Relaxed crystal structures

In3Al8AsP12 (P1), relaxed in r2SCAN:
{"group": "P1", "cell": {"a": 8.824, "b": 6.896, "c": 8.834, "alpha": 97.46, "beta": 94.71, "gamma": 82.26}, "sites": [["As", "1a", 0.5791, 0.5045, 0.5919], ["In", "1a", 0.6591, 0.2536, 0.1673], ["In", "1a", 0.0836, -0.0025, 0.0878], ["In", "1a", 0.1679, 0.7477, 0.6619], ["Al", "1a", 0.9194, 0.5009, 0.9201], ["Al", "1a", 0.3351, 0.2472, 0.8294], ["Al", "1a", 0.506, 0.7497, -0.0001], ["Al", "1a", 0.2446, 0.4982, 0.2429], ["Al", "1a", 0.4139, -0.0005, 0.4143], ["Al", "1a", 0.8273, 0.7537, 0.3381], ["Al", "1a", -0.0006, 0.2538, 0.5074], ["Al", "1a", 0.7492, 0.0023, 0.7484], ["P", "1a", 0.6, 0.9236, 0.2312], ["P", "1a", 0.5184, 0.1627, 0.6427], ["P", "1a", 0.7045, 0.7024, 0.8279], ["P", "1a", 0.423, 0.4488, 0.0497], ["P", "1a", 0.2891, 0.9405, 0.8963], ["P", "1a", 0.8521, 0.1952, 0.9644], ["P", "1a", 0.104, 0.4232, 0.7344], ["P", "1a", 0.0127, 0.6716, 0.1523], ["P", "1a", 0.1908, 0.2003, 0.3257], ["P", "1a", 0.9267, 0.9487, 0.5555], ["P", "1a", 0.7756, 0.4475, 0.4088], ["P", "1a", 0.3542, 0.6885, 0.4523]]}

TmIn3Al8P12 (P1), relaxed in r2SCAN:
{"group": "P1", "cell": {"a": 8.913, "b": 6.897, "c": 8.909, "alpha": 97.68, "beta": 95.39, "gamma": 82.27}, "sites": [["Tm", "1a", 0.5824, 0.5009, 0.5902], ["In", "1a", 0.6634, 0.249, 0.1629], ["In", "1a", 0.085, 0.0001, 0.0872], ["In", "1a", 0.1619, 0.75, 0.6641], ["Al", "1a", 0.919, 0.5013, 0.9192], ["Al", "1a", 0.3317, 0.2458, 0.8341], ["Al", "1a", 0.5043, 0.7514, 0.0065], ["Al", "1a", 0.2434, 0.5008, 0.2429], ["Al", "1a", 0.414, -0.001, 0.4159], ["Al", "1a", 0.8338, 0.7499, 0.3324], ["Al", "1a", 0.0054, 0.2497, 0.5025], ["Al", "1a", 0.7478, -0.0002, 0.7487], ["P", "1a", 0.6015, 0.9237, 0.2364], ["P", "1a", 0.5131, 0.1581, 0.6502], ["P", "1a", 0.7007, 0.7047, 0.8363], ["P", "1a", 0.4236, 0.4476, 0.0536], ["P", "1a", 0.2875, 0.9389, 0.8993], ["P", "1a", 0.853, 0.1939, 0.9616], ["P", "1a", 0.1022, 0.4216, 0.7342], ["P", "1a", 0.0155, 0.6745, 0.1475], ["P", "1a", 0.1957, 0.2, 0.3249], ["P", "1a", 0.9232, 0.9491, 0.5548], ["P", "1a", 0.7926, 0.4404, 0.3947], ["P", "1a", 0.3434, 0.6951, 0.4546]]}

TlIn3Al8P12 (P1), relaxed in r2SCAN:
{"group": "P1", "cell": {"a": 8.885, "b": 6.874, "c": 8.883, "alpha": 97.53, "beta": 95.67, "gamma": 82.47}, "sites": [["Tl", "1a", 0.5861, 0.4996, 0.5866], ["In", "1a", 0.6636, 0.2492, 0.1629], ["In", "1a", 0.0862, 0.0001, 0.0864], ["In", "1a", 0.1625, 0.7503, 0.6641], ["Al", "1a", 0.9176, 0.5, 0.9176], ["Al", "1a", 0.332, 0.2497, 0.8336], ["Al", "1a", 0.5035, 0.7506, 0.0043], ["Al", "1a", 0.2459, 0.5002, 0.2453], ["Al", "1a", 0.4165, 0.0002, 0.4168], ["Al", "1a", 0.8331, 0.7508, 0.3325], ["Al", "1a", 0.0044, 0.2499, 0.5032], ["Al", "1a", 0.7469, 0.0003, 0.7466], ["P", "1a", 0.6014, 0.9232, 0.235], ["P", "1a", 0.514, 0.1674, 0.6499], ["P", "1a", 0.6972, 0.7014, 0.8308], ["P", "1a", 0.4235, 0.4484, 0.0547], ["P", "1a", 0.2881, 0.9411, 0.8981], ["P", "1a", 0.8525, 0.1919, 0.9613], ["P", "1a", 0.1013, 0.4229, 0.7343], ["P", "1a", 0.0157, 0.6736, 0.1482], ["P", "1a", 0.1955, 0.199, 0.3262], ["P", "1a", 0.9227, 0.9491, 0.5546], ["P", "1a", 0.7914, 0.4407, 0.3945], ["P", "1a", 0.3478, 0.6943, 0.4598]]}

In3GaAl8P12 (P1), relaxed in r2SCAN:
{"group": "P1", "cell": {"a": 8.817, "b": 6.822, "c": 8.815, "alpha": 97.46, "beta": 95.72, "gamma": 82.54}, "sites": [["Ga", "1a", 0.5879, 0.5014, 0.5852], ["In", "1a", 0.6632, 0.2538, 0.1673], ["In", "1a", 0.0868, -0.0003, 0.0861], ["In", "1a", 0.1682, 0.7492, 0.6622], ["Al", "1a", 0.9148, 0.5002, 0.9149], ["Al", "1a", 0.3358, 0.2541, 0.8301], ["Al", "1a", 0.5045, 0.7498, -0.0012], ["Al", "1a", 0.2499, 0.5006, 0.2494], ["Al", "1a", 0.4203, 0.0012, 0.4187], ["Al", "1a", 0.8309, 0.7498, 0.3346], ["Al", "1a", 0.0011, 0.253, 0.5045], ["Al", "1a", 0.7454, 0.0014, 0.7436], ["P", "1a", 0.6015, 0.9229, 0.2314], ["P", "1a", 0.5207, 0.1922, 0.6441], ["P", "1a", 0.6897, 0.6908, 0.8124], ["P", "1a", 0.4233, 0.4505, 0.0545], ["P", "1a", 0.2896, 0.9453, 0.8963], ["P", "1a", 0.8507, 0.1907, 0.9626], ["P", "1a", 0.1018, 0.4246, 0.7346], ["P", "1a", 0.0151, 0.6708, 0.1499], ["P", "1a", 0.1947, 0.1978, 0.3282], ["P", "1a", 0.9259, 0.948, 0.5546], ["P", "1a", 0.7786, 0.4462, 0.4083], ["P", "1a", 0.367, 0.6844, 0.4679]]}

In3Al8BP12 (P1), relaxed in r2SCAN:
{"group": "P1", "cell": {"a": 8.698, "b": 6.721, "c": 8.701, "alpha": 97.34, "beta": 95.74, "gamma": 82.62}, "sites": [["B", "1a", 0.5898, 0.5055, 0.5837], ["In", "1a", 0.6626, 0.2626, 0.175], ["In", "1a", 0.0874, -0.0009, 0.0864], ["In", "1a", 0.1775, 0.7491, 0.6593], ["Al", "1a", 0.9094, 0.5002, 0.9101], ["Al", "1a", 0.3424, 0.2635, 0.8236], ["Al", "1a", 0.5059, 0.7489, -0.0116], ["Al", "1a", 0.2573, 0.5004, 0.2568], ["Al", "1a", 0.4284, 0.0039, 0.4226], ["Al", "1a", 0.8263, 0.7488, 0.3385], ["Al", "1a", -0.0062, 0.2608, 0.5073], ["Al", "1a", 0.7415, 0.0039, 0.737], ["P", "1a", 0.6015, 0.923, 0.2249], ["P", "1a", 0.5311, 0.2314, 0.6348], ["P", "1a", 0.6779, 0.675, 0.7833], ["P", "1a", 0.4228, 0.4551, 0.0542], ["P", "1a", 0.292, 0.9544, 0.8936], ["P", "1a", 0.847, 0.1879, 0.9638], ["P", "1a", 0.1026, 0.4291, 0.7354], ["P", "1a", 0.014, 0.6652, 0.1532], ["P", "1a", 0.1936, 0.1957, 0.3329], ["P", "1a", 0.9304, 0.9478, 0.5545], ["P", "1a", 0.757, 0.4567, 0.4299], ["P", "1a", 0.397, 0.6703, 0.4815]]}

In3Al8SbP12 (P1), relaxed in r2SCAN:
{"group": "P1", "cell": {"a": 8.846, "b": 6.937, "c": 8.863, "alpha": 97.65, "beta": 93.67, "gamma": 82.32}, "sites": [["Sb", "1a", 0.559, 0.511, 0.6107], ["In", "1a", 0.6571, 0.2552, 0.1709], ["In", "1a", 0.0812, -0.0051, 0.09], ["In", "1a", 0.1636, 0.7482, 0.6607], ["Al", "1a", 0.9238, 0.4984, 0.9243], ["Al", "1a", 0.3343, 0.2396, 0.8307], ["Al", "1a", 0.5067, 0.7492, 0.0031], ["Al", "1a", 0.2388, 0.4983, 0.2375], ["Al", "1a", 0.4081, 0.0008, 0.4111], ["Al", "1a", 0.823, 0.7536, 0.342], ["Al", "1a", -0.003, 0.2551, 0.5095], ["Al", "1a", 0.7518, 0.0004, 0.7532], ["P", "1a", 0.5991, 0.9242, 0.2327], ["P", "1a", 0.5181, 0.1383, 0.6442], ["P", "1a", 0.7157, 0.7063, 0.8408], ["P", "1a", 0.4237, 0.4453, 0.0474], ["P", "1a", 0.2885, 0.9334, 0.8968], ["P", "1a", 0.8527, 0.1957, 0.9672], ["P", "1a", 0.1069, 0.4202, 0.7344], ["P", "1a", 0.009, 0.6709, 0.1542], ["P", "1a", 0.1877, 0.2034, 0.3243], ["P", "1a", 0.9249, 0.9496, 0.5562], ["P", "1a", 0.771, 0.4478, 0.4149], ["P", "1a", 0.3389, 0.6968, 0.4398]]}

In3Al8BiP12 (P1), relaxed in r2SCAN:
{"group": "P1", "cell": {"a": 8.915, "b": 6.932, "c": 8.924, "alpha": 97.64, "beta": 94.93, "gamma": 82.25}, "sites": [["Bi", "1a", 0.579, 0.5031, 0.5937], ["In", "1a", 0.6627, 0.2476, 0.1609], ["In", "1a", 0.0853, -0.0015, 0.0874], ["In", "1a", 0.1616, 0.75, 0.6633], ["Al", "1a", 0.9225, 0.5006, 0.921], ["Al", "1a", 0.3321, 0.243, 0.8334], ["Al", "1a", 0.5055, 0.7511, 0.0064], ["Al", "1a", 0.2427, 0.4991, 0.2397], ["Al", "1a", 0.4129, -0.0002, 0.4136], ["Al", "1a", 0.8329, 0.752, 0.3333], ["Al", "1a", 0.0056, 0.2496, 0.5035], ["Al", "1a", 0.7506, 0.0004, 0.7499], ["P", "1a", 0.6016, 0.9236, 0.2357], ["P", "1a", 0.5126, 0.1401, 0.6506], ["P", "1a", 0.7101, 0.7128, 0.8466], ["P", "1a", 0.4245, 0.4464, 0.0509], ["P", "1a", 0.2883, 0.9363, 0.8982], ["P", "1a", 0.8553, 0.1948, 0.9614], ["P", "1a", 0.104, 0.4211, 0.7334], ["P", "1a", 0.0156, 0.6739, 0.1485], ["P", "1a", 0.195, 0.2012, 0.3235], ["P", "1a", 0.9233, 0.9498, 0.5544], ["P", "1a", 0.7935, 0.4394, 0.3916], ["P", "1a", 0.3346, 0.7015, 0.4467]]}

LuIn3Al8P12 (P1), relaxed in r2SCAN:
{"group": "P1", "cell": {"a": 8.912, "b": 6.897, "c": 8.908, "alpha": 97.67, "beta": 95.43, "gamma": 82.3}, "sites": [["Lu", "1a", 0.5831, 0.5008, 0.5895], ["In", "1a", 0.6633, 0.2491, 0.1629], ["In", "1a", 0.0852, 0.0003, 0.0871], ["In", "1a", 0.1622, 0.75, 0.664], ["Al", "1a", 0.9187, 0.5012, 0.9189], ["Al", "1a", 0.3318, 0.2464, 0.834], ["Al", "1a", 0.5042, 0.7514, 0.0062], ["Al", "1a", 0.2437, 0.5009, 0.2432], ["Al", "1a", 0.4144, -0.0009, 0.4161], ["Al", "1a", 0.8338, 0.7499, 0.3324], ["Al", "1a", 0.0054, 0.2497, 0.5025], ["Al", "1a", 0.7476, -0.0001, 0.7484], ["P", "1a", 0.6015, 0.9237, 0.2362], ["P", "1a", 0.5135, 0.1603, 0.6499], ["P", "1a", 0.6999, 0.7039, 0.8349], ["P", "1a", 0.4235, 0.4479, 0.0537], ["P", "1a", 0.2876, 0.9394, 0.8992], ["P", "1a", 0.8529, 0.1937, 0.9616], ["P", "1a", 0.1021, 0.4218, 0.7342], ["P", "1a", 0.0155, 0.6744, 0.1475], ["P", "1a", 0.1957, 0.2, 0.325], ["P", "1a", 0.9233, 0.9491, 0.5548], ["P", "1a", 0.7922, 0.4406, 0.3951], ["P", "1a", 0.3447, 0.6945, 0.4554]]}
